Relaxed structures: I41/amd Sn(100) on Fm-3m LuS(100)

7 cells of Sn(100) on 9 of LuS(100), with [013] along [011]; the film is strained by +1.8% and −3.1% in the plane and +0.8% along its normal. The learned potential PET-MAD placed the film on the substrate, for up to three pairs of terminations. DFT then relaxed up to 6 Å on each side of the interface, with the rest of the substrate held and the rest of the film rigid, and the same atoms of each slab alone.

The strained slab of I41/amd Sn(100) alone (Sn56), relaxed in r2SCAN+rVV10:
56
Lattice="-11.3267 0 0 -3.7756 -11.3267 0 0 0 22.4" pbc="T T F"
Sn -4.577 -10.665 6.981
Sn -11.531 -9.902 7.028
Sn -7.274 -9.047 6.98
Sn -2.901 -8.285 7.029
Sn -9.971 -7.429 6.981
Sn -5.598 -6.666 7.029
Sn -12.668 -5.811 6.981
Sn -8.295 -5.048 7.028
Sn -4.038 -4.192 6.98
Sn -10.991 -3.43 7.028
Sn -6.735 -2.574 6.981
Sn -2.361 -1.812 7.029
Sn -9.431 -0.956 6.981
Sn -5.058 -0.194 7.029
Sn -9.97 -10.834 9.736
Sn -6.177 -9.708 9.708
Sn -12.667 -9.216 9.735
Sn -8.874 -8.091 9.708
Sn -4.037 -7.598 9.736
Sn -11.571 -6.473 9.709
Sn -6.734 -5.98 9.736
Sn -2.941 -4.854 9.708
Sn -9.43 -4.362 9.735
Sn -5.638 -3.236 9.708
Sn -12.127 -2.744 9.736
Sn -8.334 -1.618 9.708
Sn -3.497 -1.126 9.736
Sn -11.031 0 9.709
Sn -9.204 -11.268 12.662
Sn -4.216 -10.899 12.659
Sn -11.901 -9.65 12.662
Sn -6.913 -9.281 12.659
Sn -3.271 -8.032 12.662
Sn -9.61 -7.663 12.659
Sn -5.968 -6.414 12.662
Sn -12.307 -6.045 12.659
Sn -8.665 -4.796 12.662
Sn -3.677 -4.427 12.659
Sn -11.362 -3.178 12.662
Sn -6.374 -2.809 12.659
Sn -2.732 -1.56 12.662
Sn -9.071 -1.191 12.659
Sn -14.895 -11.249 15.566
Sn -9.843 -10.937 15.575
Sn -6.265 -9.631 15.566
Sn -12.54 -9.319 15.575
Sn -8.962 -8.013 15.566
Sn -3.91 -7.701 15.575
Sn -11.659 -6.395 15.566
Sn -6.607 -6.083 15.575
Sn -3.029 -4.777 15.566
Sn -9.304 -4.465 15.575
Sn -5.726 -3.159 15.566
Sn -12.001 -2.847 15.575
Sn -8.423 -1.541 15.566
Sn -3.371 -1.228 15.575
